Relaxed structures: amorphous Ti67Si21Hf12 oxide

A learned potential made each cell by melting and quenching, and DFT then relaxed it at 0 K.

A cell of the glass, with its volume free (Hf4O66Si7Ti22), relaxed in r2SCAN+rVV10:
99
Lattice="10.593 0 0 0 10.593 0 0 0 10.593" pbc="T T T"
Ti 1.077 1.069 0.049
Ti 9.935 8.427 0.213
O 6.177 2.056 0.348
Ti 3.991 9.942 0.282
Si 2.729 3.781 0.38
O 8.273 0.1 0.539
O 0.541 7.158 0.573
O 2.72 0.576 0.694
O 8.052 7.656 0.889
O 8.135 4.475 1.219
O 3.244 6.799 1.424
O 0.018 1.218 1.46
O 5.652 4.994 1.524
Ti 6.602 8.896 1.557
Ti 6.238 3.169 1.78
O 2.82 4.27 1.929
Ti 7.567 6.182 1.933
O 9.995 9.27 1.935
O 4.751 9.512 2.004
O 7.77 2.307 2.406
O 10.527 3.923 2.439
O 6.089 7.263 2.427
Hf 8.994 0.626 2.454
Ti 4.412 5.995 2.537
O 4.868 2.45 2.695
O 2.041 9.614 2.745
O 8.963 6.212 3.042
O 7.481 9.772 2.983
Si 0.503 9.296 3.136
Ti 8.909 3.737 3.241
Ti 1.516 4.089 3.283
Ti 3.62 9.219 3.554
O 7.033 4.502 3.657
O 0.57 7.849 3.788
O 3.931 7.355 3.872
O 9.474 2.166 4.02
O 10.338 10.427 4.033
O 4.369 4.821 4.071
O 2.282 2.691 4.16
O 4.161 0.395 4.299
Ti 4.028 2.216 4.26
O 1.123 5.471 4.311
Ti 10.201 6.553 4.5
O 5.53 8.942 4.948
O 9.317 4.667 4.966
Ti 7.288 9.33 4.953
Ti 5.882 4.578 5.071
O 8.683 8.029 5.071
O 2.955 9.078 5.309
O 7.727 0.471 5.399
O 5.456 2.743 5.404
Hf 9.754 1.002 5.683
Ti 4.249 7.495 5.822
O 5.585 6.198 6.164
Ti 4.055 10.368 6.163
O 0.101 7.107 6.357
O 0.762 1.722 6.47
O 2.784 6.654 6.473
O 3.279 1.39 6.564
O 6.988 4.19 6.685
Ti 8.973 4.355 6.68
O 8.752 2.458 6.806
O 9.912 9.885 6.846
O 5.636 0.307 6.902
Hf 6.747 1.998 6.934
Ti 9.027 8.125 7.014
O 7.386 8.911 6.957
O 8.387 6.271 7.248
Si 1.486 7.249 7.226
O 4.428 8.798 7.283
O 10.575 4.5 7.406
Si 2.009 1.881 7.462
O 1.612 8.794 7.684
Ti 6.727 5.896 7.928
O 2.176 3.362 8.054
O 5.617 2.711 8.392
Hf 6.039 9.463 8.41
Ti 0.404 9.947 8.418
O 7.416 0.585 8.627
O 1.343 6.46 8.648
O 1.791 0.76 8.653
O 6.2 7.378 8.661
Ti 0.984 4.546 8.92
O 9.559 8.454 8.898
O 10.006 0.868 9.243
O 7.425 4.916 9.344
O 4.646 0.478 9.443
Si 5.085 2.042 9.734
Si 8.477 1.022 9.792
O 10.042 4.752 9.946
O 8.479 2.62 10.017
O 2.577 5.156 10.117
O 3.186 8.546 10.088
Si 8.565 4.195 10.236
O 0.66 9.651 10.313
O 3.969 2.967 10.431
O 1.377 2.99 10.527
Ti 2.246 7.016 10.509
O 5.946 9.258 10.483

A cell of the glass, with its volume free (Hf4O66Si7Ti22), relaxed in r2SCAN+rVV10:
99
Lattice="10.5289 0 0 0 10.5289 0 0 0 10.5289" pbc="T T T"
O 5.507 7.513 0.085
Ti 6.104 5.759 0.219
Ti 3.894 8.611 0.314
O 5.441 9.847 0.302
Ti 6.195 0.923 0.494
O 4.283 5.133 0.478
Ti 7.171 8.599 0.47
Ti 3.858 3.345 0.705
Hf 9.75 6.453 0.667
O 9.39 4.306 0.822
O 7.829 0.078 1.019
O 2.177 3.955 1.049
Ti 2.404 5.951 1.037
O 0.296 10.316 1.238
O 4.691 1.713 1.305
O 2.855 9.811 1.385
O 8.842 8.224 1.489
Ti 0.59 2.941 1.731
O 6.767 5.094 1.788
O 0.894 6.835 1.838
O 3.672 7.369 1.789
Si 1.636 0.047 2.127
O 7.048 2.437 2.05
O 1.833 1.686 2.154
Ti 8.167 4.04 2.193
O 9.558 2.054 2.276
Ti 8.222 0.859 2.643
O 4.29 3.56 2.62
O 6.626 8.373 2.585
O 9.158 6.042 2.717
O 6.07 0.323 2.797
O 2.605 5.599 3.093
Ti 5.341 2.098 3.175
O 0.371 4.193 3.173
Ti 8.489 7.734 3.261
Si 5.828 9.424 3.529
Ti 0.676 6.159 3.64
Ti 3.517 7.448 3.626
O 8.669 9.912 3.736
O 1.318 10.336 3.74
O 4.277 9.101 3.793
O 8.342 3.804 4.036
Hf 4.019 4.599 4.303
O 10.112 7.82 4.263
O 4.248 1.412 4.493
O 7.54 1.412 4.511
O 4.727 6.41 4.467
O 5.78 3.479 4.628
O 7.416 7.001 4.643
O 1.911 7.438 4.564
O 0.005 2.09 4.904
Ti 10 3.87 4.906
Si 0.828 0.724 5.032
O 6.494 9.496 5.039
O 0.113 5.482 5.305
O 2.55 4.301 5.52
Ti 8.181 10.341 5.544
Ti 7.277 2.913 5.595
Ti 0.67 8.432 5.684
O 10.328 10.184 5.773
O 2.105 1.012 5.947
Si 3.701 1.182 6.013
Ti 6.666 7.698 6.078
O 8.617 3.947 6.366
O 4.933 7.917 6.72
O 2.295 8.866 6.73
O 8.045 8.87 6.742
O 4.396 10.451 6.731
O 7.885 1.28 6.88
O 4.018 2.429 6.961
O 10.416 7.911 7.202
Si 3.879 9.012 7.242
O 6.334 3.4 7.304
Ti 2.379 4.809 7.266
O 7.337 6.443 7.387
O 1.978 6.448 7.619
O 4.123 4.807 7.856
Si 4.827 3.356 8.026
O 1.059 3.728 8.026
Ti 7.784 4.666 8.035
Hf 8.714 7.658 8.413
Si 8.149 1.536 8.501
O 9.299 5.501 8.742
Hf 1.515 8.125 8.679
O 8.758 3.044 8.764
O 3.638 8.894 8.853
O 9.268 0.482 8.964
O 1.332 10.153 9.099
O 6.785 1.423 9.371
Ti 10.473 4.022 9.371
O 6.559 4.649 9.416
O 7.618 9.031 9.352
O 4.434 2.833 9.517
O 10.282 7.852 9.734
Ti 0.181 0.484 10.054
O 0.842 5.412 10.253
O 2.516 7.342 10.28
O 0.422 2.365 10.365
O 7.817 6.763 10.373

A cell of the glass, with its volume free (Hf4O68Si7Ti23), relaxed in r2SCAN+rVV10:
102
Lattice="10.6573 0 0 0 10.6573 0 0 0 10.6573" pbc="T T T"
Ti 3.771 7.435 0.071
O 1.888 3.131 0.277
O 0.473 5.457 0.359
O 6.427 1.144 0.452
O 3.547 5.459 0.458
Si 6.636 2.719 0.744
O 5.17 3.401 0.772
O 5.41 7.167 0.783
Hf 9.797 6.893 1.003
O 8.948 0.482 1.157
O 2.855 8.313 1.391
O 8.041 7.932 1.543
Si 4.312 4.51 1.581
Hf 7.396 9.99 1.645
O 10.294 2.695 1.695
O 8.657 5.381 1.872
O 7.503 2.828 2.106
O 0.769 10.008 2.144
Ti 6.48 7.137 2.226
Ti 10.198 0.743 2.329
Ti 1.388 3.262 2.332
O 3.094 3.967 2.482
O 5.385 5.343 2.471
Ti 9.121 3.869 2.642
O 0.255 7.335 2.62
O 5.982 8.816 2.742
Ti 1.716 8.671 2.784
O 1.544 1.737 3.188
O 9.087 9.786 3.213
O 3.816 0.029 3.262
O 6.663 0.471 3.297
O 0.27 4.516 3.33
O 9.274 1.683 3.849
Ti 7.066 2.151 3.994
O 5.496 3.047 3.956
O 2.254 7.16 4.002
O 6.605 6.563 4.08
Ti 5.188 10.053 4.097
O 8.003 3.946 4.187
Ti 5.709 4.824 4.367
Hf 0.418 6.228 4.468
O 1.821 9.773 4.511
Si 9.213 9.168 4.676
Hf 2.794 0.997 4.826
O 4.454 8.481 4.937
O 4.099 5.328 5.063
O 10.508 8.231 5.093
O 9.148 6.031 5.213
O 7.815 8.575 5.185
O 2.641 2.953 5.442
Ti 3.389 7.185 5.425
O 4.844 0.693 5.486
Ti 9.928 1.718 5.613
O 0.891 1.043 5.737
O 7.239 2.1 5.84
Ti 7.267 6.95 5.79
O 9.532 10.316 5.809
O 10.058 3.513 5.858
Ti 8.532 4.47 6.027
O 6.652 5.009 5.971
O 1.649 5.617 5.978
Ti 1.005 9.663 6.185
Ti 3.208 4.181 6.513
O 2.08 8.076 6.657
O 2.703 10.6 6.803
O 6 7.532 6.938
Ti 5.785 1.714 6.989
O 4.664 3.19 7.038
O 3.782 6.28 7.297
O 9.271 1.479 7.371
O 6.878 10.442 7.449
O 8.188 6.16 7.451
Ti 1.765 6.52 7.737
Ti 8.651 10.274 7.66
O 8.33 3.85 7.91
O 0.006 6.774 8.023
O 0.224 9.922 8.007
Si 5.09 6.879 8.092
O 8.636 8.541 8.229
O 2.056 4.592 8.303
Si 3.047 0.288 8.36
Si 9.151 7.066 8.421
O 4.64 0.554 8.501
O 6.684 2.032 8.555
O 2.205 1.647 8.763
Ti 8.719 2.24 8.93
O 5.856 5.633 8.851
Ti 7.504 4.981 9.09
O 4.584 7.975 9.143
Ti 6.367 0.165 9.376
O 8.434 0.41 9.361
O 10.416 2.772 9.414
O 2.545 9.754 9.374
O 2.254 6.816 9.542
O 8.688 6.308 9.82
Ti 0.745 9.731 9.751
Si 1.132 2.072 9.918
Ti 1.925 4.993 10.141
O 7.613 3.546 10.334
O 10.513 8.351 10.479
O 6.594 9.478 10.48
O 0.678 0.693 10.65

A cell of the glass, with its volume free (Hf4O66Si7Ti22), relaxed in r2SCAN+rVV10:
99
Lattice="10.7957 0 0 0 10.7957 0 0 0 10.7957" pbc="T T T"
O 9.691 2.105 0.027
O 0.448 10.198 0.361
O 0.359 4.633 0.606
O 2.097 7.043 0.984
O 7.958 8.346 0.971
Ti 9.922 0.464 1.104
Ti 9.578 3.712 1.068
O 4.577 2.218 1.208
Ti 2.037 9.682 1.176
O 2.651 0.532 1.593
Ti 4.707 0.15 1.817
Ti 0.583 5.939 1.821
Hf 4.109 6.915 1.887
O 6.25 10.006 1.984
O 0.209 1.71 2.064
O 8.173 2.925 2.096
O 10.417 7.452 2.059
O 4.147 4.922 2.202
Si 6.989 8.566 2.258
O 3.637 9.165 2.33
O 5.918 7.384 2.414
O 9.365 10.365 2.52
O 9.805 4.876 2.64
Ti 4.277 3.194 2.778
O 1.142 9.606 2.864
O 2.531 2.673 3.108
Ti 1.524 1.225 3.173
O 4.735 1.139 3.363
O 1.264 5.413 3.49
Hf 10.063 8.746 3.504
Si 7.634 2.989 3.58
O 7.889 8.505 3.638
O 6.028 3.144 3.821
O 3.158 7.147 3.761
Ti 2.594 9.056 4.059
O 7.879 1.485 4.266
Ti 10.185 4.888 4.439
O 0.142 0.95 4.536
O 2.689 0.009 4.6
O 8.406 3.989 4.611
O 5.776 10.038 4.572
Ti 2.645 5.641 4.732
O 9.938 6.841 4.73
Ti 5.95 1.037 4.784
O 3.689 4.07 4.809
O 0.93 8.513 4.982
O 0.407 3.522 5.113
Ti 9.412 0.803 5.314
O 9.285 9.765 5.363
Hf 7.289 9.249 5.545
O 6.405 5.4 5.843
Si 0.269 7.289 5.847
O 3.616 8.838 5.758
O 1.371 6.116 6.032
O 4.627 1.376 6.071
O 4.032 6.137 6.072
Ti 4.899 4.299 6.178
O 7.131 0.302 6.37
O 9.66 4.899 6.45
Ti 3.492 10.63 6.406
Ti 7.694 4.461 6.541
O 6.424 3.059 6.722
O 6.35 7.993 6.703
O 9.688 1.85 6.842
Ti 4.588 7.67 6.813
Ti 10.756 3.471 6.896
O 10.298 7.78 7.154
O 2.087 10.515 7.414
Ti 5.884 1.315 7.745
O 1.515 3.589 7.823
O 4.054 4.234 7.753
O 4.824 10.316 7.876
O 7.714 5.2 8.235
O 3.869 7.951 8.434
O 9.625 3.493 8.636
O 10.451 10.781 8.586
Si 2.708 4.283 8.686
O 7.27 1.421 8.822
Si 10.287 7.592 8.762
O 4.639 1.946 8.867
Hf 9.195 1.46 8.994
O 2.355 5.818 9.062
O 10.127 6.036 9.135
Ti 1.292 10.368 9.122
Si 8.975 4.899 9.205
O 0.917 8.194 9.263
O 9.014 8.367 9.341
Ti 4.79 9.349 9.589
O 2.062 1.071 9.73
O 6.559 9.121 9.682
Ti 2.625 7.358 9.922
O 2.994 3.568 10.106
O 2.746 9.365 10.243
Ti 3.608 1.877 10.338
Si 8.038 9.141 10.356
O 8.6 10.662 10.551
O 4.689 0.038 10.703
O 8.517 4.648 10.735
O 4.378 7.58 10.771

A cell of the glass, with its volume free (Hf4O66Si7Ti22), relaxed in r2SCAN+rVV10:
99
Lattice="10.59 0 0 0 10.59 0 0 0 10.59" pbc="T T T"
Ti 10.519 6.654 0.023
O 1.306 5.337 0.214
O 6.887 10.02 0.295
O 6.569 7.254 0.359
O 10.05 8.451 0.486
O 8.361 2.443 0.667
O 5.717 2.602 0.85
O 5.663 5.081 0.829
Ti 4.826 6.839 0.892
O 2.829 7.869 0.972
O 2.541 0.322 1.126
Si 4.515 3.849 1.132
O 8.352 5.092 1.209
O 10.548 0.896 1.491
O 3.581 5.356 1.47
Ti 3.871 9.663 1.804
Si 8.48 3.628 1.853
O 0.255 6.671 1.97
Ti 2.105 6.304 2.128
O 5.135 8.325 2.121
O 5.144 0.33 2.165
Ti 6.786 9.777 2.212
O 10.037 3.495 2.315
Ti 9.996 8.299 2.453
O 8.194 8.579 2.495
Ti 1.36 0.416 2.552
O 4.298 3.148 2.651
O 7.53 0.71 2.845
Ti 6.044 2.016 2.859
O 7.338 3.339 2.944
O 1.586 2.09 3.217
O 1.745 4.599 3.161
O 0.358 9.594 3.202
Si 0.646 3.41 3.374
O 2.957 9.826 3.356
O 2.709 7.133 3.543
O 6.79 6.673 3.838
O 4.706 5.242 3.995
Ti 3.373 4.076 4.185
O 9.712 7.494 4.218
O 6.548 9.424 4.231
Ti 7.839 8.036 4.479
O 5.827 1.64 4.604
Hf 3.467 8.499 4.842
O 0.176 3.391 4.897
Si 5.772 6.044 4.902
Ti 7.598 0.351 5.088
O 8.994 1.544 5.243
O 8.85 9.521 5.405
O 3.647 2.813 5.506
O 1.689 8.68 5.63
O 2.776 5.087 5.681
O 4.93 7.251 5.748
Si 10.417 2.064 5.794
Ti 10.408 8.403 5.803
O 1.028 0.975 5.855
O 6.454 4.945 5.865
O 3.824 10.232 5.905
O 7.663 7.332 6.217
Hf 4.915 1.319 6.423
O 6.702 0.461 6.623
O 10.211 6.96 6.836
Ti 3.445 4.135 7.002
Hf 2.037 10.316 7.047
O 10.327 2.681 7.275
O 0.172 9.523 7.397
O 5.219 3.082 7.475
Ti 6.331 4.575 7.63
O 8.468 4.645 7.607
O 4.579 5.455 7.694
Ti 8.562 6.769 7.663
O 3.318 8.297 7.79
O 3.245 1.23 7.87
Ti 4.991 7.395 7.918
Si 9.264 3.373 8.241
O 2.067 4.152 8.201
O 6.695 6.34 8.468
O 5.891 8.932 8.463
O 8.176 2.219 8.641
O 8.707 8.42 8.564
Ti 10.16 9.187 9.142
O 1.959 10.039 9.214
O 5.572 0.977 9.251
O 1.004 7.588 9.349
O 6.706 4.029 9.507
O 9.663 0.277 9.61
O 10.171 3.588 9.618
O 9.075 6.17 9.649
Ti 2.698 8.317 9.596
O 4.26 7.081 9.693
Si 5.811 9.974 9.689
Ti 1.58 3.823 9.839
Hf 3.222 1.089 9.884
O 1.349 1.944 10.038
Ti 6.869 2.282 9.955
O 4.256 9.767 10.307
Ti 7.28 5.721 10.414
Ti 10.086 1.676 10.556
O 3.432 3.213 10.561

A cell of the glass, with its volume free (Hf4O68Si7Ti23), relaxed in r2SCAN+rVV10:
102
Lattice="10.6729 0 0 0 10.6729 0 0 0 10.6729" pbc="T T T"
O 2.732 1.248 0.106
O 10.216 7.522 0.115
O 5.811 4.185 0.412
Ti 3.919 7.51 0.45
O 7.723 8.071 0.461
O 1.367 9.872 0.644
Si 6.615 9.259 0.695
O 9.706 3.788 0.782
O 3.16 3.647 0.869
O 7.452 2.4 1.216
O 9.597 9.796 1.209
O 4.762 1.818 1.365
Hf 7.786 4.39 1.495
O 5.285 8.732 1.473
O 7.224 10.422 1.66
O 1.099 2.385 1.768
Ti 9.344 7.667 1.87
O 2.856 8.275 1.908
Ti 2.961 1.761 2.123
O 3.623 6.04 2.053
O 8.933 6.06 2.189
Ti 6.439 1.426 2.29
Hf 4.59 4.334 2.285
O 0.99 5.308 2.317
Ti 1.228 9.552 2.473
Ti 0.021 3.85 2.578
O 6.381 5.496 2.577
O 0.398 7.841 2.621
O 2.744 0.101 2.794
Ti 8.949 10.515 2.831
Ti 2.065 6.683 2.953
O 8.814 3.74 3.214
Hf 4.237 9.265 3.32
O 3.501 2.903 3.432
O 6.059 3.043 3.36
O 8.54 8.735 3.429
O 0.008 10.615 3.366
O 5.348 0.259 3.572
O 8.019 1.211 3.598
O 5.155 7.584 3.949
O 2.237 8.542 4.11
O 0.569 3.466 4.255
Ti 6.115 6.173 4.289
O 4.639 4.91 4.391
O 2.32 5.943 4.619
Ti 7.811 2.945 4.655
Ti 4.789 2.941 5.001
Si 8.077 8.562 5.045
O 7.639 7.005 5.21
O 6.863 9.584 5.234
O 7.156 4.542 5.428
O 4.108 9.601 5.444
O 3.912 1.431 5.627
O 6.32 1.998 5.587
Ti 5.592 0.131 5.668
O 9.202 2.784 5.759
Si 10.644 3.532 5.758
Ti 2.489 8.771 5.91
O 9.306 9.072 5.923
Ti 3.501 5.679 5.982
O 10.424 5.106 6.19
O 1.365 10.175 6.327
O 5.396 6.17 6.354
O 3.777 3.763 6.476
O 0.966 2.733 6.732
O 3.282 7.335 6.689
O 0.651 7.691 6.805
Ti 6.987 5.724 6.918
Hf 2.728 2.044 7.134
Si 0.408 6.169 7.243
Ti 10.524 9.604 7.185
O 6.012 0.085 7.454
O 9.903 0.637 7.527
O 1.879 5.451 7.599
O 7.624 7.15 7.983
O 3.096 0.409 8.22
O 6.594 4.79 8.445
O 9.281 3.191 8.6
O 10.08 6.082 8.577
Si 9.391 1.558 8.732
Si 6.432 0.5 8.944
O 9.29 8.977 8.893
O 1.035 9.497 8.88
O 2.587 2.871 9.056
O 7.944 1.028 9.178
O 4.269 4.481 9.223
Ti 2.459 4.996 9.312
O 5.42 1.721 9.36
Ti 8.552 7.351 9.447
Ti 9.662 4.541 9.737
Si 5.683 5.16 9.739
Ti 2.547 10.219 9.677
O 10.584 1.373 9.904
O 6.24 9.911 9.941
O 0.876 4.254 9.984
O 3.676 8.89 9.978
O 2.611 6.473 10.238
Ti 4.204 2.674 10.265
O 8.181 5.497 10.344
O 5.395 6.651 10.255
Ti 10.491 9.263 10.343
Ti 1.216 2.472 10.565
